Relaxed structures: P-421m BaTe3(100) on F-43m GaAs(111)A

3 cells of BaTe3(100) on 8 of GaAs(111)A, with [010] along [10-1]; the film is strained by +4.2% and +0.2% in the plane and −1.4% along its normal. The learned potential PET-MAD placed the film on the substrate, for up to three pairs of terminations. DFT then relaxed up to 6 Å on each side of the interface, with the rest of the substrate held and the rest of the film rigid, and the same atoms of each slab alone.

The interface (56 As, 18 Ba, 56 Ga and 54 Te atoms), relaxed in r2SCAN+rVV10:
184
Lattice="7.9899 0 0 0 13.8389 0 0 0 60.48" pbc="T T F"
As 4.051 2.331 7.057
As 7.944 2.33 7.059
As 5.997 5.704 7.054
As 3.949 9.249 7.059
As 0.056 9.25 7.057
As 2.002 12.624 7.054
Ga 5.997 3.459 8.134
Ga 2.002 10.379 8.134
Ga 0.418 0.232 8.155
Ga 3.59 0.231 8.152
Ga 2.004 2.982 8.153
Ga 4.413 7.151 8.155
Ga 7.585 7.151 8.152
Ga 5.999 9.901 8.153
As 2 3.481 10.562
As 5.994 3.458 10.588
As 0.018 6.909 10.565
As 3.98 6.908 10.565
As 1.999 10.378 10.588
As 5.995 10.4 10.562
As 4.013 13.829 10.565
As 7.974 13.827 10.565
Ga 1.998 1.155 11.39
Ga 5.993 1.17 11.386
Ga 4.011 4.605 11.387
Ga 7.975 4.605 11.386
Ga 1.998 8.089 11.386
Ga 5.993 8.075 11.39
Ga 0.016 11.524 11.387
Ga 3.98 11.525 11.386
As 1.998 1.153 13.844
As 5.992 1.153 13.844
As 0 4.613 13.844
As 3.995 4.613 13.844
As 1.998 8.073 13.844
As 5.992 8.073 13.844
As 0 11.532 13.844
As 3.995 11.532 13.844
Ga 0 2.307 14.659
Ga 3.995 2.307 14.659
Ga 1.998 5.766 14.659
Ga 5.992 5.766 14.659
Ga 0 9.226 14.659
Ga 3.995 9.226 14.659
Ga 1.998 12.686 14.659
Ga 5.992 12.686 14.659
As 0 2.307 17.105
As 3.995 2.307 17.105
As 1.998 5.766 17.105
As 5.992 5.766 17.105
As 0 9.226 17.105
As 3.995 9.226 17.105
As 1.998 12.686 17.105
As 5.992 12.686 17.105
Ga 0 0 17.921
Ga 3.995 0 17.921
Ga 1.998 3.46 17.921
Ga 5.992 3.46 17.921
Ga 0 6.919 17.921
Ga 3.995 6.919 17.921
Ga 1.998 10.379 17.921
Ga 5.992 10.379 17.921
As 0 0 20.367
As 3.995 0 20.367
As 1.998 3.46 20.367
As 5.992 3.46 20.367
As 0 6.919 20.367
As 3.995 6.919 20.367
As 1.998 10.379 20.367
As 5.992 10.379 20.367
Ga 1.998 1.153 21.183
Ga 5.992 1.153 21.183
Ga 0 4.613 21.183
Ga 3.995 4.613 21.183
Ga 1.998 8.073 21.183
Ga 5.992 8.073 21.183
Ga 0 11.532 21.183
Ga 3.995 11.532 21.183
As 1.998 1.153 23.629
As 5.992 1.153 23.629
As 0 4.613 23.629
As 3.995 4.613 23.629
As 1.998 8.073 23.629
As 5.992 8.073 23.629
As 0 11.532 23.629
As 3.995 11.532 23.629
Ga 4.004 2.284 24.442
Ga 3.983 9.232 24.424
Ga 7.981 9.235 24.411
Ga 6.001 12.689 24.407
Ga 0.004 2.299 24.472
Ga 1.999 5.762 24.454
Ga 6.006 5.777 24.508
Ga 1.966 12.686 24.465
As 0.092 9.297 26.838
As 6.001 12.704 26.848
As 3.998 2.141 26.905
As 2.119 5.721 26.9
As 3.923 9.189 26.859
As 1.832 12.602 26.908
As 0.063 2.269 26.976
As 6.106 5.839 27.064
Ga 5.969 10.337 27.252
Ga 5.989 3.44 27.359
Ga 0.241 7.032 27.729
Ga 3.896 13.558 27.724
Ga 2.094 3.43 27.753
Ga 4.045 6.937 27.833
Ga 7.936 13.826 27.93
Ga 2.113 10.356 28.095
Te 3.686 11.942 29.85
Te 1.401 8.291 29.944
As 6.919 0.071 30.23
Te 2.723 2.954 30.169
As 3.775 7.31 30.173
Te 7.737 11.668 31.308
Te 7.931 2.125 31.587
Te 7.693 5.82 32.169
Ba 3.47 0.402 32.361
Ba 3.803 9.629 32.465
Ba 3.909 5.028 32.561
Te 6.074 11.94 33.522
Te 5.922 2.388 33.63
Te 6.059 7.375 33.756
Te 1.848 7.358 34.3
Te 1.85 2.781 34.397
Te 1.858 11.99 34.403
Ba 7.476 0.398 36.01
Te 3.484 4.385 36.029
Ba 7.476 5.011 36.01
Te 3.484 8.998 36.029
Ba 7.476 9.624 36.01
Te 3.484 13.611 36.029
Te 5.121 2.714 37.593
Te 5.121 7.327 37.593
Te 5.121 11.94 37.593
Te 1.1 2.654 38.362
Te 1.1 7.267 38.362
Te 1.1 11.88 38.362
Ba 3.493 0.383 39.939
Ba 3.493 4.996 39.939
Ba 3.493 9.609 39.939
Te 7.487 1.02 39.965
Te 7.487 5.633 39.965
Te 7.487 10.246 39.965
Te 5.845 2.688 41.524
Te 5.845 7.301 41.524
Te 5.845 11.914 41.524
Te 1.875 2.744 42.298
Te 1.875 7.356 42.298
Te 1.875 11.97 42.298
Ba 7.476 0.398 43.868
Te 3.484 4.385 43.887
Ba 7.476 5.011 43.868
Te 3.484 8.998 43.887
Ba 7.476 9.624 43.868
Te 3.484 13.611 43.887
Te 5.121 2.714 45.451
Te 5.121 7.327 45.451
Te 5.121 11.94 45.451
Te 1.1 2.654 46.22
Te 1.1 7.267 46.22
Te 1.1 11.88 46.22
Ba 3.493 0.383 47.797
Te 7.487 1.02 47.822
Ba 3.493 4.996 47.797
Te 7.487 5.633 47.822
Ba 3.493 9.609 47.797
Te 7.487 10.246 47.822
Te 5.84 2.686 49.365
Te 5.84 7.299 49.365
Te 5.84 11.912 49.365
Te 2.045 2.741 50.371
Te 2.045 7.354 50.371
Te 2.045 11.967 50.371
Ba 7.441 0.385 51.454
Ba 7.441 4.998 51.454
Ba 7.441 9.611 51.454
Te 3.823 4.309 51.959
Te 3.823 8.922 51.959
Te 3.823 13.535 51.959
Te 5.541 2.689 53.425
Te 5.541 7.302 53.425
Te 5.541 11.915 53.425

The strained slab of P-421m BaTe3(100) alone (18 Ba and 54 Te atoms), relaxed in r2SCAN+rVV10:
72
Lattice="7.9899 0 0 0 13.8389 0 0 0 38.4" pbc="T T F"
Te 1.534 2.758 7.712
Te 1.533 7.371 7.714
Te 1.534 11.982 7.714
Te 7.858 1.088 9.152
Te 7.858 5.7 9.153
Te 7.858 10.312 9.155
Ba 3.482 0.442 9.668
Ba 3.483 5.055 9.668
Ba 3.484 9.668 9.669
Te 6.099 2.678 10.735
Te 6.099 7.29 10.735
Te 6.1 11.904 10.735
Te 1.896 2.762 11.768
Te 1.896 7.375 11.768
Te 1.896 11.988 11.768
Ba 7.529 0.432 13.291
Te 3.537 4.419 13.31
Ba 7.529 5.045 13.291
Te 3.537 9.032 13.31
Ba 7.529 9.658 13.291
Te 3.537 13.645 13.31
Te 5.174 2.748 14.874
Te 5.174 7.361 14.874
Te 5.174 11.974 14.874
Te 1.154 2.688 15.643
Te 1.154 7.301 15.643
Te 1.154 11.914 15.643
Ba 3.546 0.417 17.22
Te 7.54 1.054 17.245
Ba 3.546 5.03 17.22
Te 7.54 5.667 17.245
Ba 3.546 9.643 17.22
Te 7.54 10.28 17.245
Te 5.899 2.722 18.805
Te 5.899 7.335 18.805
Te 5.899 11.948 18.805
Te 1.928 2.777 19.578
Te 1.928 7.39 19.578
Te 1.928 12.003 19.578
Ba 7.529 0.432 21.149
Ba 7.529 5.045 21.149
Ba 7.529 9.658 21.149
Te 3.537 4.419 21.168
Te 3.537 9.032 21.168
Te 3.537 13.645 21.168
Te 5.174 2.748 22.732
Te 5.174 7.361 22.732
Te 5.174 11.974 22.732
Te 1.154 2.688 23.501
Te 1.154 7.301 23.501
Te 1.154 11.914 23.501
Ba 3.546 0.417 25.078
Te 7.54 1.054 25.103
Ba 3.546 5.03 25.078
Te 7.54 5.667 25.103
Ba 3.546 9.643 25.078
Te 7.54 10.28 25.103
Te 5.893 2.72 26.646
Te 5.893 7.333 26.646
Te 5.893 11.946 26.646
Te 2.098 2.775 27.652
Te 2.098 7.388 27.652
Te 2.098 12.001 27.652
Ba 7.494 0.419 28.735
Ba 7.494 5.032 28.735
Ba 7.494 9.645 28.735
Te 3.876 4.343 29.24
Te 3.876 8.956 29.24
Te 3.876 13.569 29.24
Te 5.594 2.723 30.706
Te 5.594 7.336 30.706
Te 5.594 11.949 30.706

The interface (56 As, 18 Ba, 56 Ga and 54 Te atoms), relaxed in r2SCAN+rVV10:
184
Lattice="7.9899 0 0 0 13.8389 0 0 0 60.48" pbc="T T F"
Ga 7.988 0.003 6.86
Ga 3.993 6.923 6.86
As 3.997 2.301 7.725
As 0.002 9.221 7.725
As 2.09 5.814 8.146
As 5.909 5.815 8.139
As 1.914 12.734 8.139
As 6.084 12.733 8.146
As 7.989 2.205 8.15
As 3.994 9.125 8.15
Ga 3.997 0.145 8.807
Ga 2.13 3.381 8.802
Ga 5.86 3.386 8.807
Ga 0.002 7.064 8.807
Ga 1.865 10.306 8.807
Ga 6.125 10.3 8.802
Ga 0.009 -0.001 9.368
Ga 4.004 6.918 9.368
As 1.994 3.462 11.332
As 5.996 3.461 11.336
As 0.001 6.913 11.334
As 2.001 10.381 11.336
As 5.989 10.381 11.332
As 3.996 13.832 11.334
As -0.001 -0.001 11.671
As 3.994 6.918 11.671
Ga 1.998 1.153 12.224
Ga 5.992 1.153 12.224
Ga 0 4.613 12.224
Ga 3.995 4.613 12.224
Ga 1.998 8.073 12.224
Ga 5.992 8.073 12.224
Ga 0 11.532 12.224
Ga 3.995 11.532 12.224
As 1.998 1.153 14.67
As 5.992 1.153 14.67
As 0 4.613 14.67
As 3.995 4.613 14.67
As 1.998 8.073 14.67
As 5.992 8.073 14.67
As 0 11.532 14.67
As 3.995 11.532 14.67
Ga 0 2.307 15.486
Ga 3.995 2.307 15.486
Ga 1.998 5.766 15.486
Ga 5.992 5.766 15.486
Ga 0 9.226 15.486
Ga 3.995 9.226 15.486
Ga 1.998 12.686 15.486
Ga 5.992 12.686 15.486
As 0 2.307 17.932
As 3.995 2.307 17.932
As 1.998 5.766 17.932
As 5.992 5.766 17.932
As 0 9.226 17.932
As 3.995 9.226 17.932
As 1.998 12.686 17.932
As 5.992 12.686 17.932
Ga 0 0 18.748
Ga 3.995 0 18.748
Ga 1.998 3.46 18.748
Ga 5.992 3.46 18.748
Ga 0 6.919 18.748
Ga 3.995 6.919 18.748
Ga 1.998 10.379 18.748
Ga 5.992 10.379 18.748
As 0 0 21.194
As 3.995 0 21.194
As 1.998 3.46 21.194
As 5.992 3.46 21.194
As 0 6.919 21.194
As 3.995 6.919 21.194
As 1.998 10.379 21.194
As 5.992 10.379 21.194
Ga 1.998 1.153 22.01
Ga 5.992 1.153 22.01
Ga 0 4.613 22.01
Ga 3.995 4.613 22.01
Ga 1.998 8.073 22.01
Ga 5.992 8.073 22.01
Ga 0 11.532 22.01
Ga 3.995 11.532 22.01
As 6.009 8.043 24.438
As 1.993 8.096 24.426
As 7.935 11.551 24.446
As 1.983 1.127 24.465
As 6.012 1.162 24.478
As 3.966 4.626 24.452
As 7.969 4.606 24.477
As 3.99 11.555 24.468
Ga 3.985 2.306 25.231
Ga 4.019 9.222 25.203
Ga 7.982 9.246 25.238
Ga 1.969 5.803 25.277
Ga 5.956 5.755 25.333
Ga 1.951 12.642 25.315
Ga 0.021 2.302 25.373
Ga 5.966 12.716 25.392
As 4.008 2.317 27.718
As 2.252 6.022 27.703
As 4.11 8.928 27.657
As 0.008 9.219 27.729
As 1.641 12.723 27.729
As 0.094 2.066 27.874
Ga 6.18 3.504 27.903
As 5.735 5.868 27.863
Ga 7.977 6.75 27.859
Ga 5.89 10.508 27.857
As 6.16 12.887 27.929
Ga 2.191 10.387 28.024
Ga 1.919 3.659 28.065
Ga 3.82 13.692 28.106
Te 2.895 9.321 30.564
Te 2.863 4.038 30.695
Te 3.301 13.652 30.865
Te 1.226 5.959 31.918
Te 1.357 1.448 32.16
Ba 4.865 6.704 32.284
Te 1.177 10.691 32.343
Ba 5.163 2.095 32.624
Ba 5.155 11.331 32.599
Te 7.509 4.552 33.64
Te 7.479 8.914 33.682
Te 7.579 13.713 33.768
Te 3.427 4.389 34.608
Te 3.403 8.951 34.572
Te 3.43 13.61 34.659
Ba 1.052 2.082 36.167
Te 5.05 2.708 36.185
Ba 1.052 6.695 36.167
Te 5.05 7.321 36.185
Ba 1.052 11.308 36.167
Te 5.05 11.934 36.185
Te 6.687 4.38 37.75
Te 6.687 8.992 37.75
Te 6.687 13.605 37.75
Te 2.666 4.44 38.518
Te 2.666 9.053 38.518
Te 2.666 13.666 38.518
Te 1.063 1.461 40.121
Ba 5.059 2.097 40.096
Te 1.063 6.074 40.121
Ba 5.059 6.71 40.096
Te 1.063 10.687 40.121
Ba 5.059 11.323 40.096
Te 7.411 4.406 41.681
Te 7.411 9.019 41.681
Te 7.411 13.632 41.681
Te 3.441 4.35 42.454
Te 3.441 8.963 42.454
Te 3.441 13.576 42.454
Ba 1.052 2.082 44.025
Te 5.05 2.708 44.043
Ba 1.052 6.695 44.025
Te 5.05 7.321 44.043
Ba 1.052 11.308 44.025
Te 5.05 11.934 44.043
Te 6.687 4.38 45.608
Te 6.687 8.992 45.608
Te 6.687 13.605 45.608
Te 2.666 4.44 46.376
Te 2.666 9.053 46.376
Te 2.666 13.666 46.376
Te 1.063 1.461 47.979
Ba 5.059 2.097 47.953
Te 1.063 6.074 47.979
Ba 5.059 6.71 47.953
Te 1.063 10.687 47.979
Ba 5.059 11.323 47.953
Te 7.406 4.407 49.522
Te 7.406 9.021 49.522
Te 7.406 13.633 49.522
Te 3.611 4.352 50.528
Te 3.611 8.965 50.528
Te 3.611 13.578 50.528
Ba 1.017 2.096 51.61
Ba 1.017 6.709 51.61
Ba 1.017 11.322 51.61
Te 5.389 2.785 52.115
Te 5.389 7.398 52.115
Te 5.389 12.011 52.115
Te 7.106 4.404 53.581
Te 7.106 9.017 53.581
Te 7.106 13.63 53.581
